Relaxed structures from a DFT study of Tc on Si's site in Si3N4 (P63/m)

They can include metastable forms and reference structures, such as a clean host or a free molecule. Learned potentials proposed many of the starting structures, and made any amorphous part.

A periodic cell (N96Si71Tc, charge -1), relaxed in DD-r2SCAN (24.8% exact exchange):
168
Lattice="0 -13.1054 0 11.3496 -6.5527 0 -3.7832 6.5527 11.5686" pbc="T T T"
N 8.583 -15.283 0.72
Si 5.357 -14.623 0.736
Si 9.971 -14.261 0.725
N 5.171 -12.898 0.741
N 1.369 -11.117 0.707
N 8.926 -11.148 0.729
Si -0.221 -10.454 0.719
Si 7.36 -10.428 0.733
N -0.017 -8.756 0.725
N 4.799 -8.708 0.72
N 7.58 -8.726 0.726
Si 1.563 -8.084 0.712
Si 9.167 -8.061 0.728
Si 6.2 -7.69 0.725
N 1.309 -6.394 0.685
N 8.974 -6.349 0.719
N 5.183 -4.573 0.696
Si 3.585 -3.937 0.657
N 1.009 -2.176 0.72
N 3.773 -2.201 0.724
Si 2.4 -1.158 0.725
N 2.705 -4.521 1.929
N 2.297 -13.273 2.144
Si 1.331 -5.433 2.135
N 10.335 -17.507 2.165
Si 7.777 -15.777 2.167
N 6.224 -15.033 2.168
N 9.923 -13.32 2.173
Si 5.167 -11.925 2.171
Si 2.191 -11.558 2.156
Si 9.737 -11.605 2.18
N 3.781 -10.905 2.167
N 6.546 -10.896 2.169
Si 3.99 -9.193 2.169
N 2.405 -8.508 2.164
N 10.011 -8.502 2.179
N 6.17 -6.749 2.162
Si 8.924 -5.402 2.165
Si 5.944 -5.019 2.196
N -0.041 -4.387 2.178
N 7.561 -4.369 2.155
Si 0.225 -2.701 2.164
N 8.582 -15.288 3.617
Si 5.434 -14.543 3.618
Si 9.965 -14.262 3.618
N 5.275 -12.826 3.621
N 8.9 -11.157 3.621
N 1.372 -11.115 3.611
Si -0.218 -10.444 3.608
Si 7.344 -10.422 3.625
N -0.009 -8.739 3.614
N 4.794 -8.7 3.616
N 7.571 -8.72 3.62
Si 1.574 -8.057 3.616
Si 9.158 -8.058 3.614
Si 6.191 -7.675 3.617
N 1.363 -6.353 3.618
N 8.962 -6.346 3.61
N 5.15 -4.58 3.617
Tc 3.263 -3.682 3.617
N 1.117 -2.274 3.616
N 3.817 -1.889 3.614
Si 2.376 -1.051 3.614
Si 5.944 -5.019 5.038
N -1.34 -1.951 5.049
N -1.014 2.15 5.049
Si 5.168 -11.925 5.071
Si 2.192 -11.559 5.066
N 3.782 -10.905 5.062
N 6.546 -10.896 5.082
Si 3.99 -9.194 5.063
N 2.406 -8.507 5.068
N -1.427 -6.767 5.064
N 6.169 -6.749 5.071
Si 1.33 -5.433 5.1
Si 8.924 -5.402 5.056
Si -1.615 -5.053 5.063
N -0.043 -4.387 5.062
N 7.561 -4.369 5.075
Si 0.225 -2.7 5.067
Si 7.777 -2.671 5.066
N 6.224 -1.928 5.068
N 2.298 -0.168 5.084
N 2.705 -4.522 5.304
N 8.583 -15.282 6.513
N 5.176 -12.899 6.502
N 1.373 -11.116 6.512
N 8.923 -11.15 6.515
Si -0.218 -10.455 6.492
Si 7.358 -10.427 6.521
N -0.016 -8.755 6.501
N 4.799 -8.709 6.512
N 7.578 -8.726 6.515
Si 1.563 -8.082 6.521
Si 9.165 -8.061 6.499
Si -1.378 -7.708 6.511
Si 6.198 -7.689 6.508
N 8.972 -6.351 6.499
N 5.183 -4.573 6.538
N 1.008 -2.176 6.512
N 3.773 -2.202 6.506
Si 5.358 -1.519 6.501
Si 2.401 -1.159 6.503
N 1.307 -6.393 6.552
Si 3.584 -3.937 6.576
N 3.789 -10.922 7.945
N -1.366 -1.967 7.95
N 2.382 -0.21 7.949
Si -2.407 1.141 7.947
Si 2.206 1.51 7.946
N -1.008 2.146 7.93
Si 5.158 -11.96 7.951
N 6.55 -10.938 7.958
Si 3.993 -9.213 7.954
N 2.413 -8.519 7.962
N -1.416 -6.764 7.957
N 6.17 -6.758 7.964
Si 1.371 -5.418 7.969
Si -1.584 -5.047 7.953
Si 5.997 -5.04 7.966
N -0.002 -4.374 7.962
N 2.776 -4.417 8.025
N 7.579 -4.371 7.97
Si 0.21 -2.67 7.957
Si 7.775 -2.664 7.954
N 6.197 -1.959 7.952
Si 7.358 -10.45 9.402
N -0.002 -8.746 9.389
N 4.794 -8.718 9.401
N 7.563 -8.744 9.404
Si 1.58 -8.07 9.409
Si -1.376 -7.708 9.401
Si 6.19 -7.704 9.404
N 1.389 -6.357 9.423
N -2.414 -4.596 9.397
N 5.165 -4.589 9.418
Si 3.581 -3.903 9.436
N 1.013 -2.165 9.401
N 3.785 -2.192 9.407
Si -2.203 -1.519 9.393
Si 5.368 -1.519 9.399
Si 2.412 -1.154 9.397
N -2.391 0.192 9.384
N 5.186 0.198 9.395
N 1.383 1.961 9.386
Si -0.201 2.647 9.364
N -2.772 4.384 9.401
Si 5.158 -11.963 10.84
N 6.556 -10.955 10.841
N 3.795 -10.923 10.827
Si 3.99 -9.216 10.847
N -1.407 -6.761 10.846
N 6.152 -6.764 10.85
Si -1.582 -5.042 10.842
N 0.001 -4.369 10.849
Si 0.21 -2.66 10.847
Si 7.778 -2.671 10.845
N -1.372 -1.97 10.839
N 6.203 -1.963 10.846
N 2.391 -0.206 10.838
Si -2.409 1.134 10.836
Si 2.213 1.512 10.838
N -1.005 2.135 10.776
N 2.413 -8.512 10.855
Si 1.372 -5.407 10.861
Si 5.988 -5.046 10.859
N 2.767 -4.388 10.873
N 7.57 -4.375 10.851

A periodic cell (N96Si71Tc, charge +1, net moment 2 μB), relaxed in r2SCAN:
168
Lattice="0 -13.173 0 11.4081 -6.5865 0 -3.8027 6.5865 11.6245" pbc="T T T"
Si 6.209 -7.749 0.639
N 8.625 -15.343 0.734
Si 5.389 -14.691 0.727
Si 10.035 -14.336 0.738
N 5.207 -12.967 0.727
N 1.374 -11.205 0.726
N 8.986 -11.197 0.743
Si -0.213 -10.513 0.729
Si 7.399 -10.502 0.731
N 0 -8.797 0.734
N 4.82 -8.771 0.705
N 7.601 -8.775 0.744
Si 1.59 -8.111 0.722
Si 9.201 -8.098 0.719
N 1.411 -6.387 0.724
N 8.993 -6.378 0.725
N 5.171 -4.563 0.696
Si 3.573 -3.893 0.713
N 1.031 -2.183 0.717
N 3.796 -2.184 0.728
Si 2.42 -1.146 0.721
N 6.15 -6.704 2.014
Si 6.003 -4.975 2.145
N 10.386 -17.616 2.189
Si 7.821 -15.817 2.187
N 6.226 -15.14 2.183
N 2.392 -13.375 2.177
N 10.022 -13.389 2.185
Si 5.176 -12.025 2.178
Si 2.21 -11.653 2.176
Si 9.838 -11.672 2.178
N 3.805 -10.975 2.177
N 6.591 -11.015 2.183
Si 4.009 -9.263 2.156
N 2.433 -8.555 2.177
N 10.077 -8.53 2.165
Si 1.391 -5.443 2.179
Si 8.96 -5.423 2.167
N 0.011 -4.397 2.18
N 2.788 -4.413 2.175
N 7.606 -4.361 2.186
Si 0.241 -2.688 2.169
N 8.628 -15.328 3.639
Si 5.391 -14.69 3.635
Si 10.044 -14.329 3.642
N 5.208 -12.966 3.635
N 9.004 -11.263 3.639
N 1.379 -11.199 3.628
Si 7.418 -10.618 3.637
Si -0.209 -10.508 3.631
N 7.749 -8.9 3.633
N 0.006 -8.795 3.635
N 4.817 -8.766 3.634
Si 1.597 -8.114 3.634
Si 9.302 -8.109 3.631
Tc 6.392 -7.652 3.634
N 1.419 -6.389 3.634
N 8.866 -6.415 3.632
N 5.178 -4.614 3.634
Si 3.582 -3.909 3.633
N 1.033 -2.186 3.629
N 3.804 -2.196 3.632
Si 2.426 -1.152 3.626
Si 5.176 -12.025 5.091
Si 2.21 -11.652 5.079
N 3.805 -10.975 5.087
N 6.592 -11.015 5.09
Si 4.009 -9.263 5.112
N 2.433 -8.555 5.091
N -1.386 -6.803 5.099
Si 1.391 -5.443 5.089
Si 8.96 -5.423 5.098
Si -1.57 -5.087 5.101
Si 6.003 -4.975 5.123
N 0.011 -4.398 5.086
N 2.788 -4.413 5.091
N 7.606 -4.36 5.086
Si 0.241 -2.689 5.088
Si 7.821 -2.643 5.09
N 6.227 -1.967 5.088
N -1.332 -1.943 5.097
N 2.392 -0.201 5.074
N -1.023 2.144 5.073
N 6.15 -6.704 5.254
N 8.625 -15.341 6.544
N 5.207 -12.967 6.542
N 1.374 -11.202 6.527
N 8.986 -11.199 6.536
Si -0.214 -10.511 6.533
Si 7.4 -10.503 6.543
N 0.001 -8.796 6.537
N 7.601 -8.776 6.522
Si 1.59 -8.111 6.546
Si 9.2 -8.098 6.543
Si -1.372 -7.748 6.55
N 1.411 -6.387 6.544
N 8.993 -6.378 6.54
N 1.031 -2.185 6.538
N 3.796 -2.184 6.536
Si 5.39 -1.518 6.544
Si 2.419 -1.146 6.526
N 4.821 -8.772 6.563
Si 6.209 -7.749 6.628
N 5.172 -4.563 6.574
Si 3.574 -3.894 6.552
Si 5.182 -12.017 7.993
N 3.799 -10.98 7.996
N 6.586 -10.995 7.991
Si 4.004 -9.266 8.015
N 2.424 -8.559 8
N -1.406 -6.792 7.995
N 6.184 -6.782 8.047
Si 1.378 -5.434 7.996
Si -1.593 -5.069 7.995
Si 6.007 -5.054 8.017
N -0.003 -4.393 7.988
N 2.776 -4.407 8.001
N 7.6 -4.387 7.994
Si 0.208 -2.679 7.984
Si 7.812 -2.67 7.994
N -1.378 -1.969 7.988
N 6.228 -1.966 7.994
N 2.385 -0.199 7.971
Si -2.429 1.158 7.997
Si 2.205 1.523 7.982
N -1.025 2.171 7.984
Si 7.392 -10.5 9.448
N -0.005 -8.78 9.446
N 7.599 -8.782 9.447
Si -1.385 -7.74 9.447
N 1.409 -6.38 9.449
N -2.432 -4.614 9.444
N 1.015 -2.179 9.432
N 3.797 -2.191 9.445
Si -2.216 -1.519 9.443
Si 5.391 -1.516 9.444
Si 2.413 -1.155 9.408
N -2.399 0.204 9.444
N 5.207 0.207 9.444
N 1.368 1.98 9.428
Si -0.218 2.678 9.437
N -2.787 4.412 9.444
N 4.819 -8.766 9.462
Si 1.587 -8.105 9.451
Si 6.218 -7.743 9.483
N 5.172 -4.608 9.466
Si 3.586 -3.908 9.453
N 2.38 -0.196 10.845
Si 5.176 -12.015 10.892
N 3.797 -10.975 10.903
N 6.583 -11.003 10.9
Si 4.007 -9.258 10.91
N 2.425 -8.553 10.903
N -1.415 -6.788 10.895
N 6.198 -6.79 10.923
Si 1.379 -5.431 10.899
Si -1.596 -5.067 10.895
Si 6.013 -5.065 10.911
N -0.004 -4.394 10.894
N 2.781 -4.406 10.908
N 7.603 -4.391 10.901
Si 0.201 -2.681 10.879
Si 7.816 -2.676 10.894
N -1.38 -1.974 10.893
N 6.229 -1.966 10.898
Si -2.425 1.153 10.897
Si 2.203 1.533 10.876
N -1.027 2.178 10.89

A periodic cell (N96Si71Tc, net moment 1 μB), relaxed in r2SCAN:
168
Lattice="0 -13.173 0 11.4081 -6.5865 0 -3.8027 6.5865 11.6245" pbc="T T T"
Si 6.201 -7.751 0.636
N 8.624 -15.342 0.734
Si 5.39 -14.687 0.729
Si 10.034 -14.336 0.74
N 5.205 -12.964 0.727
N 1.372 -11.206 0.724
N 8.988 -11.196 0.743
Si -0.215 -10.514 0.73
Si 7.398 -10.499 0.733
N -0.002 -8.798 0.732
N 4.818 -8.781 0.704
N 7.604 -8.776 0.726
Si 1.591 -8.116 0.726
Si 9.201 -8.097 0.722
N 1.412 -6.388 0.724
N 9.002 -6.376 0.723
N 5.175 -4.548 0.695
Si 3.58 -3.891 0.715
N 1.038 -2.187 0.714
N 3.797 -2.179 0.728
Si 2.42 -1.144 0.722
N 6.164 -6.694 1.962
Si 6.01 -5.004 2.148
N 10.385 -17.616 2.189
Si 7.819 -15.817 2.189
N 6.229 -15.129 2.184
N 2.388 -13.372 2.176
N 10.026 -13.389 2.185
Si 5.176 -12.014 2.179
Si 9.835 -11.671 2.182
Si 2.217 -11.645 2.176
N 3.805 -10.97 2.173
N 6.597 -11.017 2.181
Si 4.028 -9.244 2.189
N 2.426 -8.562 2.173
N 10.093 -8.516 2.159
Si 1.394 -5.441 2.179
Si 8.953 -5.424 2.17
N 0.012 -4.397 2.179
N 2.789 -4.409 2.175
N 7.607 -4.354 2.187
Si 0.244 -2.686 2.167
N 8.628 -15.322 3.639
Si 5.392 -14.682 3.635
Si 10.046 -14.328 3.643
N 5.204 -12.96 3.634
N 8.999 -11.272 3.639
N 1.378 -11.199 3.628
Si 7.417 -10.579 3.636
Si -0.209 -10.508 3.631
N 7.785 -8.898 3.632
N 0.006 -8.794 3.637
N 4.807 -8.749 3.635
Si 1.604 -8.116 3.635
Si 9.299 -8.117 3.631
Tc 6.455 -7.572 3.634
N 1.421 -6.388 3.634
N 8.862 -6.413 3.633
N 5.179 -4.616 3.635
Si 3.591 -3.911 3.633
N 1.039 -2.19 3.628
N 3.806 -2.193 3.631
Si 2.427 -1.15 3.625
Si 5.176 -12.014 5.09
Si 2.216 -11.644 5.079
N 3.805 -10.97 5.093
N 6.597 -11.017 5.091
Si 4.028 -9.244 5.08
N 2.427 -8.562 5.096
N -1.382 -6.803 5.101
Si 1.394 -5.442 5.089
Si 8.953 -5.423 5.096
Si -1.573 -5.085 5.096
Si 6.011 -5.003 5.122
N 0.012 -4.398 5.086
N 2.789 -4.41 5.092
N 7.608 -4.353 5.086
Si 0.243 -2.687 5.089
Si 7.82 -2.643 5.088
N 6.23 -1.956 5.087
N -1.316 -1.93 5.103
N 2.388 -0.199 5.073
N -1.024 2.145 5.074
N 6.164 -6.693 5.306
N 8.624 -15.339 6.544
N 5.205 -12.964 6.541
N 1.371 -11.204 6.529
N 8.987 -11.2 6.536
Si -0.216 -10.512 6.532
Si 7.398 -10.499 6.54
N -0.002 -8.796 6.542
N 7.603 -8.776 6.54
Si 1.591 -8.115 6.544
Si 9.2 -8.097 6.541
Si -1.372 -7.748 6.55
N 1.412 -6.388 6.544
N 9.002 -6.376 6.542
N 1.037 -2.19 6.541
N 3.797 -2.179 6.533
Si 5.39 -1.514 6.541
Si 2.418 -1.145 6.523
N 4.819 -8.781 6.566
Si 6.201 -7.751 6.632
N 5.177 -4.547 6.576
Si 3.581 -3.892 6.551
Si 5.181 -12.017 7.992
N 3.796 -10.984 8.002
N 6.586 -10.998 7.992
Si 4.003 -9.27 8.009
N 2.422 -8.561 8.002
N -1.407 -6.792 7.996
Si 1.38 -5.434 7.995
Si -1.593 -5.068 7.993
Si 6.005 -5.058 8.013
N -0.003 -4.395 7.987
N 2.778 -4.408 8
N 7.6 -4.388 7.996
Si 0.208 -2.68 7.985
Si 7.811 -2.671 7.992
N -1.376 -1.968 7.989
N 6.23 -1.961 7.993
N 2.38 -0.201 7.967
Si -2.429 1.157 7.996
Si 2.204 1.522 7.983
N -1.025 2.173 7.987
N 6.179 -6.785 8.06
Si 7.39 -10.499 9.447
N -0.005 -8.779 9.448
Si -1.386 -7.74 9.447
N 1.409 -6.38 9.448
N -2.433 -4.615 9.442
N 1.014 -2.185 9.433
N 3.797 -2.192 9.436
Si -2.216 -1.52 9.444
Si 5.391 -1.516 9.443
Si 2.41 -1.157 9.405
N -2.396 0.204 9.446
N 5.208 0.207 9.444
N 1.367 1.981 9.429
Si -0.217 2.678 9.438
N -2.786 4.411 9.442
N 4.817 -8.771 9.463
N 7.598 -8.782 9.453
Si 1.588 -8.105 9.451
Si 6.214 -7.744 9.487
N 5.174 -4.606 9.467
Si 3.588 -3.909 9.452
N 2.375 -0.199 10.833
Si 5.175 -12.016 10.894
N 3.795 -10.978 10.904
N 6.582 -11.003 10.9
Si 4.005 -9.262 10.911
N 2.426 -8.549 10.904
N -1.419 -6.788 10.894
N 6.197 -6.79 10.927
Si 1.379 -5.43 10.9
Si -1.597 -5.066 10.894
Si 6.013 -5.065 10.912
N -0.006 -4.397 10.887
N 2.784 -4.41 10.906
N 7.604 -4.392 10.901
Si 0.201 -2.683 10.886
Si 7.817 -2.676 10.894
N -1.382 -1.977 10.892
N 6.232 -1.965 10.896
Si -2.423 1.153 10.899
Si 2.2 1.528 10.881
N -1.026 2.18 10.891

A periodic cell (N96Si71Tc, charge -1), relaxed in r2SCAN:
168
Lattice="0 -13.173 0 11.4081 -6.5865 0 -3.8027 6.5865 11.6245" pbc="T T T"
N 8.628 -15.361 0.723
Si 5.385 -14.698 0.739
Si 10.023 -14.334 0.729
N 5.199 -12.965 0.744
N 1.376 -11.176 0.712
N 8.971 -11.205 0.733
Si -0.221 -10.508 0.723
Si 7.398 -10.482 0.737
N -0.017 -8.8 0.729
N 4.823 -8.753 0.724
N 7.618 -8.771 0.729
Si 1.572 -8.123 0.716
Si 9.213 -8.102 0.731
Si 6.23 -7.729 0.729
N 1.319 -6.425 0.692
N 9.019 -6.382 0.723
N 5.213 -4.594 0.698
Si 3.608 -3.957 0.66
N 1.014 -2.188 0.724
N 3.793 -2.212 0.728
Si 2.412 -1.165 0.729
N 2.729 -4.552 1.939
N 10.387 -17.599 2.175
Si 7.818 -15.858 2.178
N 6.258 -15.11 2.178
N 9.973 -13.388 2.184
N 2.309 -13.343 2.155
Si 5.194 -11.988 2.181
Si 9.787 -11.665 2.19
Si 2.202 -11.62 2.167
N 3.8 -10.962 2.178
N 6.579 -10.954 2.18
Si 4.01 -9.242 2.18
N 2.418 -8.553 2.175
N 10.061 -8.545 2.189
N 6.198 -6.783 2.173
Si 1.34 -5.456 2.152
Si 8.969 -5.43 2.176
Si 5.972 -5.043 2.207
N -0.042 -4.409 2.189
N 7.598 -4.392 2.167
Si 0.224 -2.713 2.175
N 8.626 -15.366 3.634
Si 5.466 -14.62 3.636
Si 10.017 -14.336 3.635
N 5.301 -12.895 3.638
N 1.377 -11.175 3.628
N 8.945 -11.215 3.639
Si -0.22 -10.499 3.625
Si 7.381 -10.476 3.642
N -0.009 -8.786 3.631
N 7.608 -8.765 3.637
N 4.818 -8.746 3.634
Si 1.582 -8.1 3.634
Si 9.203 -8.099 3.632
Si 6.221 -7.715 3.634
N 1.37 -6.389 3.635
N 9.007 -6.379 3.628
N 5.166 -4.599 3.634
Tc 3.268 -3.699 3.634
N 1.118 -2.284 3.634
N 3.838 -1.901 3.631
Si 2.387 -1.061 3.631
Si 5.194 -11.988 5.095
Si 2.203 -11.621 5.09
N 3.801 -10.963 5.086
N 6.58 -10.954 5.106
Si 4.01 -9.242 5.088
N 2.419 -8.552 5.092
N -1.435 -6.802 5.088
N 6.198 -6.782 5.095
Si 1.339 -5.457 5.119
Si 8.969 -5.43 5.081
Si -1.623 -5.079 5.087
Si 5.972 -5.043 5.062
N -0.043 -4.408 5.086
N 7.598 -4.392 5.097
Si 0.223 -2.713 5.092
Si 7.818 -2.685 5.091
N -1.348 -1.96 5.074
N 6.258 -1.937 5.093
N 2.31 -0.171 5.108
N -1.02 2.16 5.074
N 2.729 -4.553 5.329
N 8.628 -15.361 6.545
N 5.204 -12.965 6.534
N 1.38 -11.175 6.543
N 8.968 -11.207 6.547
Si -0.218 -10.509 6.524
N -0.016 -8.8 6.532
N 4.823 -8.753 6.543
N 7.616 -8.77 6.546
Si 9.211 -8.102 6.532
Si -1.385 -7.748 6.542
Si 6.229 -7.728 6.539
N 9.017 -6.383 6.531
N 1.014 -2.188 6.543
N 3.794 -2.213 6.536
Si 5.386 -1.526 6.533
Si 2.413 -1.166 6.534
Si 7.395 -10.481 6.552
Si 1.572 -8.122 6.551
N 1.316 -6.424 6.58
N 5.213 -4.594 6.571
Si 3.608 -3.957 6.607
Si 5.185 -12.021 7.99
N 3.808 -10.979 7.983
N 6.584 -10.995 7.997
Si 4.013 -9.26 7.992
N 2.426 -8.562 8
N -1.424 -6.798 7.996
N 6.201 -6.792 8.002
Si 1.379 -5.445 8.005
Si -1.592 -5.074 7.992
Si 6.029 -5.065 8.005
N -0.002 -4.396 8
N 7.619 -4.393 8.009
Si 0.211 -2.683 7.995
Si 7.816 -2.678 7.993
N -1.373 -1.976 7.988
N 6.231 -1.969 7.99
N 2.393 -0.211 7.987
Si -2.418 1.147 7.986
Si 2.217 1.518 7.984
N -1.012 2.157 7.969
N 2.791 -4.439 8.062
Si 7.396 -10.503 9.447
N -0.001 -8.79 9.435
N 4.819 -8.762 9.446
N 7.603 -8.788 9.45
Si -1.383 -7.748 9.447
Si 6.222 -7.744 9.449
N -2.427 -4.62 9.443
N 1.018 -2.176 9.446
Si -2.213 -1.525 9.44
Si 5.396 -1.526 9.445
Si 2.424 -1.16 9.442
N -2.402 0.193 9.431
N 5.213 0.199 9.44
N 1.391 1.971 9.431
Si -0.201 2.661 9.41
N -2.785 4.408 9.447
Si 1.589 -8.11 9.453
N 1.397 -6.389 9.467
N 5.191 -4.613 9.464
Si 3.6 -3.923 9.481
N 3.805 -2.203 9.452
N -1.009 2.146 10.83
Si 5.186 -12.024 10.893
N 3.816 -10.979 10.879
N 6.59 -11.012 10.893
Si 4.012 -9.263 10.899
N 2.427 -8.555 10.906
N -1.415 -6.796 10.9
N 6.183 -6.798 10.902
Si 1.38 -5.435 10.912
Si -1.591 -5.068 10.895
Si 6.019 -5.072 10.912
N 0.001 -4.391 10.902
N 2.781 -4.411 10.925
N 7.609 -4.398 10.904
Si 0.21 -2.673 10.9
Si 7.818 -2.685 10.897
N -1.378 -1.979 10.892
N 6.236 -1.972 10.899
N 2.403 -0.207 10.89
Si -2.421 1.14 10.891
Si 2.226 1.519 10.889
